Relaxed crystal structures

KTaSi2O7 (P4/mbm), relaxed in r2SCAN:
{"group": "P4/mbm", "cell": {"a": 8.811, "c": 7.88}, "sites": [["K", "4h", 0.3207, 0.8207, 0.5], ["Ta", "4e", 0, 0, 0.2515], ["Si", "8k", 0.1223, 0.6223, 0.2016], ["O", "2a", 0, 0, 0], ["O", "2b", 0, 0, 0.5], ["O", "4f", 0, 0.5, 0.2801], ["O", "4g", 0.1135, 0.6135, 0], ["O", "16l", 0.288, 0.5761, 0.2681]]}

K3Ta2As4O12Cl (P-3), relaxed in r2SCAN:
{"group": "P-3", "cell": {"a": 5.238, "c": 16.245}, "sites": [["K", "1a", 0, 0, 0], ["K", "2d", "1/3", "2/3", 0.4118], ["Ta", "2c", 0, 0, 0.2193], ["As", "2d", "1/3", "2/3", 0.0998], ["As", "2d", "1/3", "2/3", 0.6646], ["O", "6g", 0.3395, 0.2719, 0.2883], ["O", "6g", 0.6659, 0.7459, 0.1467], ["Cl", "1b", 0, 0, 0.5]]}

Cs3Ta2As4O12Cl (P-3), relaxed in r2SCAN:
{"group": "P-3", "cell": {"a": 5.329, "c": 18.624}, "sites": [["Cs", "1a", 0, 0, 0], ["Cs", "2d", "1/3", "2/3", 0.405], ["Ta", "2c", 0, 0, 0.2127], ["As", "2d", "1/3", "2/3", 0.1103], ["As", "2d", "1/3", "2/3", 0.6866], ["O", "6g", 0.3378, 0.2525, 0.2732], ["O", "6g", 0.6643, 0.7567, 0.1505], ["Cl", "1b", 0, 0, 0.5]]}

Cs3Ta2As4O12Cl (R-3), relaxed in r2SCAN:
{"group": "R-3", "cell": {"a": 5.32, "c": 53.92}, "sites": [["Cs", "3a", 0, 0, 0], ["Cs", "6c", 0, 0, 0.8004], ["Ta", "6c", 0, 0, 0.4004], ["As", "6c", 0, 0, 0.1019], ["As", "6c", 0, 0, 0.6989], ["O", "18f", 0.6709, 0.922, 0.088], ["O", "18f", 0.9959, 0.4115, 0.0461], ["Cl", "3b", 0, 0, 0.5]]}

Cs2NaTa2As4O12Cl (Fd-3), relaxed in r2SCAN:
{"group": "Fd-3", "origin": 2, "cell": {"a": 15.252}, "sites": [["Cs", "16d", 0.5, 0.5, 0.5], ["Na", "8a", 0.125, 0.125, 0.125], ["Ta", "16c", 0, 0, 0], ["As", "32e", 0.2388, 0.2388, 0.2388], ["O", "96g", 0.9845, 0.0219, 0.1268], ["Cl", "8b", 0.625, 0.625, 0.625]]}

Cs3Ta2As4O12I (R-3), relaxed in r2SCAN:
{"group": "R-3", "cell": {"a": 5.357, "c": 56.67}, "sites": [["Cs", "3a", 0, 0, 0], ["Cs", "6c", 0, 0, 0.7927], ["Ta", "6c", 0, 0, 0.3964], ["As", "6c", 0, 0, 0.0961], ["As", "6c", 0, 0, 0.6966], ["O", "18f", 0.6707, 0.9152, 0.083], ["O", "18f", 0.9958, 0.4178, 0.0431], ["I", "3b", 0, 0, 0.5]]}

Cs3Ta2As4O12Cl (P-3), relaxed in r2SCAN:
{"group": "P-3", "cell": {"a": 5.269, "c": 18.999}, "sites": [["Cs", "1a", 0, 0, 0], ["Cs", "2d", "1/3", "2/3", 0.6072], ["Ta", "2d", "1/3", "2/3", 0.1931], ["As", "2c", 0, 0, 0.2921], ["As", "2d", "1/3", "2/3", 0.9059], ["O", "6g", 0.6699, 0.9308, 0.2531], ["O", "6g", 0.9961, 0.4035, 0.1333], ["Cl", "1b", 0, 0, 0.5]]}

Cs3Ta2As4O12Cl (R-3), relaxed in r2SCAN:
{"group": "R-3", "cell": {"a": 5.334, "c": 55.842}, "sites": [["Cs", "3a", 0, 0, 0], ["Cs", "6c", 0, 0, 0.8016], ["Ta", "6c", 0, 0, 0.7311], ["As", "6c", 0, 0, 0.0986], ["As", "6c", 0, 0, 0.3642], ["O", "18f", 0.3312, 0.0917, 0.0852], ["O", "18f", 0.0044, 0.585, 0.0442], ["Cl", "3b", 0, 0, 0.5]]}

Rb3Ta2As4O12I (R-3), relaxed in r2SCAN:
{"group": "R-3", "cell": {"a": 5.292, "c": 52.817}, "sites": [["Rb", "3a", 0, 0, 0], ["Rb", "6c", 0, 0, 0.7939], ["Ta", "6c", 0, 0, 0.3974], ["As", "6c", 0, 0, 0.0997], ["As", "6c", 0, 0, 0.6951], ["O", "18f", 0.671, 0.9283, 0.0855], ["O", "18f", 0.9956, 0.4045, 0.0426], ["I", "3b", 0, 0, 0.5]]}

Rb3Ta2As4O12I (P21/c), relaxed in r2SCAN:
{"group": "P2_1/c", "cell": {"a": 18.865, "b": 5.296, "c": 9.197, "beta": 109.61}, "sites": [["Rb", "2a", 0, 0, 0], ["Rb", "4e", 0.3809, 0.0007, 0.5858], ["Ta", "4e", 0.1908, 0.0002, 0.7922], ["As", "4e", 0.2921, 0.999, 0.1936], ["As", "4e", 0.0896, -0.0001, 0.3902], ["O", "4e", 0.2758, 0.0302, 0.9944], ["O", "4e", 0.1053, 0.9706, 0.5894], ["O", "4e", 0.2575, 0.8066, 0.7051], ["O", "4e", 0.124, 0.1938, 0.8787], ["O", "4e", 0.2213, 0.3105, 0.7173], ["O", "4e", 0.161, 0.6895, 0.8674], ["I", "2b", 0.5, 0, 0]]}

Cs3Ta2As4O12Cl (P21/c), relaxed in r2SCAN:
{"group": "P2_1/c", "cell": {"a": 19.281, "b": 5.311, "c": 9.21, "beta": 108.82}, "sites": [["Cs", "2a", 0, 0, 0], ["Cs", "4e", 0.3997, -0.0016, 0.5997], ["Ta", "4e", 0.1997, 0.0002, 0.799], ["As", "4e", 0.2982, 0.9986, 0.1968], ["As", "4e", 0.1011, 0.0005, 0.4008], ["O", "4e", 0.2823, 0.028, 0.9986], ["O", "4e", 0.1167, 0.9733, 0.5993], ["O", "4e", 0.2641, 0.8044, 0.7108], ["O", "4e", 0.1349, 0.1962, 0.8864], ["O", "4e", 0.2305, 0.3085, 0.724], ["O", "4e", 0.1693, 0.6919, 0.8746], ["Cl", "2b", 0.5, 0, 0]]}

CsTaAs2O6 (Cm), relaxed in r2SCAN:
{"group": "Cm", "cell": {"a": 17.211, "b": 11.044, "c": 8.883, "beta": 120.87}, "sites": [["Cs", "2a", 0, 0, 0], ["Cs", "2a", 0.4875, 0, 0.982], ["Cs", "4b", 0.1599, 0.2407, 0.8277], ["Ta", "2a", 0.4799, 0, 0.4929], ["Ta", "2a", 0.9661, 0, 0.482], ["Ta", "4b", 0.1767, 0.2553, 0.3179], ["As", "2a", 0.1974, 0, 0.601], ["As", "2a", 0.2591, 0, 0.3202], ["As", "2a", 0.7116, 0, 0.6246], ["As", "2a", 0.7436, 0, 0.1508], ["As", "4b", 0.4044, 0.2497, 0.6555], ["As", "4b", 0.4488, 0.2426, 0.2065], ["O", "2a", 0.1015, 0, 0.6268], ["O", "2a", 0.3529, 0, 0.2917], ["O", "2a", 0.6156, 0, 0.6507], ["O", "2a", 0.8333, 0, 0.3666], ["O", "4b", 0.0421, 0.2512, 0.1698], ["O", "4b", 0.1671, 0.1288, 0.4655], ["O", "4b", 0.1762, 0.3789, 0.1551], ["O", "4b", 0.1829, 0.3783, 0.4794], ["O", "4b", 0.1885, 0.1208, 0.1785], ["O", "4b", 0.311, 0.2467, 0.4446], ["O", "4b", 0.4635, 0.1218, 0.6418], ["O", "4b", 0.4662, 0.3784, 0.3209], ["O", "4b", 0.4695, 0.3691, 0.6406], ["O", "4b", 0.4981, 0.1356, 0.374]]}

Cs3Ta2As4O12Cl (P21/m), relaxed in r2SCAN0:
{"group": "P2_1/m", "cell": {"a": 8.055, "b": 5.472, "c": 19.919, "beta": 97.89}, "sites": [["Cs", "2e", 0.7927, 0.25, 0.0366], ["Cs", "2e", 0.8361, 0.75, 0.3748], ["Cs", "2e", 0.3618, 0.25, 0.4226], ["Ta", "2e", 0.5678, 0.25, 0.2384], ["Ta", "2e", 0.0594, 0.75, 0.1597], ["As", "2e", 0.3573, 0.75, 0.2946], ["As", "2e", 0.2692, 0.25, 0.1026], ["As", "2e", 0.0053, 0.25, 0.2733], ["As", "2e", 0.6198, 0.75, 0.1248], ["O", "2e", 0.7972, 0.25, 0.2904], ["O", "2e", 0.3409, 0.25, 0.1885], ["O", "4f", 0.5003, 0.5056, 0.3008], ["O", "4f", 0.6333, 0.5026, 0.1792], ["O", "2e", 0.8294, 0.75, 0.1079], ["O", "2e", 0.2875, 0.75, 0.2087], ["O", "4f", 0.1258, 0.4941, 0.0976], ["O", "4f", -0.0058, 0.4972, 0.219], ["Cl", "2e", 0.7705, 0.25, 0.495]]}

Cs3Ta2As4O12Cl (P-1), relaxed in r2SCAN:
{"group": "P-1", "cell": {"a": 8.092, "b": 5.488, "c": 20.008, "alpha": 90.5, "beta": 97.93, "gamma": 90.31}, "sites": [["Cs", "2i", 0.7952, 0.2474, 0.0375], ["Cs", "2i", 0.8383, 0.7509, 0.3748], ["Cs", "2i", 0.3622, 0.2491, 0.4237], ["Ta", "2i", 0.5713, 0.2584, 0.24], ["Ta", "2i", 0.0599, 0.7372, 0.1597], ["As", "2i", 0.3584, 0.7538, 0.2959], ["As", "2i", 0.2722, 0.2426, 0.103], ["As", "2i", 0.0084, 0.2386, 0.2722], ["As", "2i", 0.6207, 0.7564, 0.1269], ["O", "2i", 0.8011, 0.2513, 0.2919], ["O", "2i", 0.3449, 0.2525, 0.1893], ["O", "2i", 0.4955, 0.5003, 0.3054], ["O", "2i", 0.5098, 0.9907, 0.2991], ["O", "2i", 0.6371, 0.5346, 0.1891], ["O", "2i", 0.6394, 0.0288, 0.1736], ["O", "2i", 0.8299, 0.7466, 0.1076], ["O", "2i", 0.2874, 0.7436, 0.2096], ["O", "2i", 0.1366, 0.498, 0.094], ["O", "2i", 0.1189, 0.0082, 0.1016], ["O", "2i", -0.0062, 0.4547, 0.2085], ["O", "2i", 0.9917, 0.9609, 0.2277], ["Cl", "2i", 0.7711, 0.25, 0.4953]]}

Cs3Ta2As4O12Cl (C2/m), relaxed in r2SCAN:
{"group": "C2/m", "cell": {"a": 20.174, "b": 5.568, "c": 7.901, "beta": 97.98}, "sites": [["Cs", "2a", 0, 0, 0], ["Cs", "4i", 0.601, 0, 0.4342], ["Ta", "4i", 0.208, 0, 0.2228], ["As", "4i", 0.6535, 0, 0.9718], ["As", "4i", 0.1794, 0, 0.6558], ["O", "4i", 0.1615, 0, 0.4266], ["O", "4i", 0.2597, 0, 0.0272], ["O", "8j", 0.1447, 0.2537, 0.1118], ["O", "8j", 0.2662, 0.253, 0.3289], ["Cl", "2c", 0, 0, 0.5]]}

Cs3Ta2As4O12Cl (P21/m), relaxed in r2SCAN:
{"group": "P2_1/m", "cell": {"a": 9.259, "b": 5.5, "c": 18.363, "beta": 104.71}, "sites": [["Cs", "2e", 0.8499, 0.25, 0.0403], ["Cs", "2e", 0.8359, 0.75, 0.4039], ["Cs", "2e", 0.404, 0.25, 0.3967], ["Ta", "2e", 0.629, 0.25, 0.2336], ["Ta", "2e", 0.0877, 0.75, 0.1928], ["As", "2e", 0.4548, 0.75, 0.2336], ["As", "2e", 0.2508, 0.25, 0.1013], ["As", "2e", 1.0159, 0.25, 0.309], ["As", "2e", 0.6935, 0.75, 0.1131], ["O", "2e", 0.8239, 0.25, 0.3079], ["O", "2e", 0.4197, 0.25, 0.1689], ["O", "4f", 0.5571, 0.5101, 0.291], ["O", "4f", 0.6925, 0.5, 0.1722], ["O", "2e", 0.8871, 0.75, 0.1158], ["O", "2e", 0.2888, 0.75, 0.2649], ["O", "4f", 0.1551, 0.4975, 0.1297], ["O", "4f", 1.0182, 0.4958, 0.2485], ["Cl", "2e", 0.7589, 0.25, 0.517]]}

Cs3Ta2As4O12Cl (R-3m), relaxed in r2SCAN:
{"group": "R-3m", "cell": {"a": 5.54, "c": 48.704}, "sites": [["Cs", "3a", 0, 0, 0], ["Cs", "6c", 0, 0, 0.7998], ["Ta", "6c", 0, 0, 0.3943], ["As", "6c", 0, 0, 0.1011], ["As", "6c", 0, 0, 0.7229], ["O", "18h", 0.1639, 0.8361, 0.0852], ["O", "18h", 0.5036, 0.4964, 0.0387], ["Cl", "3b", 0, 0, 0.5]]}
